In2SnC (P63/mmc)

This crystal was derived from Sc2SnN (P63/mmc; itself a constructed crystal) by replacing Sc by In, then replacing N by C.

We optimised the atoms and lattice with plane-wave r2SCAN, keeping the symmetry. For comparison we relaxed it with the hybrid HSE06, PBEsol and the machine-learned potential MACE-MPA-0.

Computing times, on virtual CPUs of a shared AMD EPYC server
Method | k-points | One run
r2SCAN | 12×12×2 | 42 s on 1 CPU
PBEsol | 12×12×2 | 30 s on 1 CPU
r2SCAN (second run) | 12×12×2 | 37 s on 2 CPUs
HSE06 | 10×10×2 | 33 s on 4 CPUs
MACE-MPA-0 | n/a | under 1 s on 1 CPU
One run is the wall time to compute the 8-atom cell from scratch, at fixed geometry with those k-points, plus any analysis of its bands, orbitals and charges, which differs between methods.

The formation energy's elemental references include diamond-cubic C. HSE06 tends to make a metal's bands too wide and its moments too large, so a GGA is often nearer to measurement. The density of states is a broadened average over interpolated bands, and can be 20% or more from the value at the Fermi level itself.

data_In2SnC
_symmetry_space_group_name_H-M 'P63/mmc'
_symmetry_Int_Tables_number 194
_cell_length_a 3.524
_cell_length_b 3.524
_cell_length_c 14.796
_cell_angle_alpha 90
_cell_angle_beta 90
_cell_angle_gamma 120
loop_
_atom_site_label
_atom_site_fract_x
_atom_site_fract_y
_atom_site_fract_z
C1 0 0 0
In1 0.6667 0.3333 0.083
Sn1 0.3333 0.6667 0.25

At 0 K, PBEsol finds no imaginary vibration at the zone centre, though MACE-MPA-0 finds a vibration that is very soft or unstable. In r2SCAN it is unstable against its elements.

Property | Method and value
Formation energy (eV/atom) | r2SCAN gives 0.605, HSE06 gives 0.682, PBEsol gives 0.622, MACE-MPA-0 gives 0.655
Volume per atom (Å³) | r2SCAN gives 19.89, HSE06 gives 19.74, PBEsol gives 19.51, MACE-MPA-0 gives 21.03
Bulk modulus (GPa) | HSE06 gives 75, PBEsol gives 76
Density of states at E_F (states/eV per atom) | r2SCAN gives 0.21, HSE06 gives 0.18, PBEsol gives 0.26
Highest phonon at Γ (cm⁻¹) | HSE06 gives 398, PBEsol gives 383, MACE-MPA-0 gives 310

It has no band gap in r2SCAN. It has none in HSE06 either.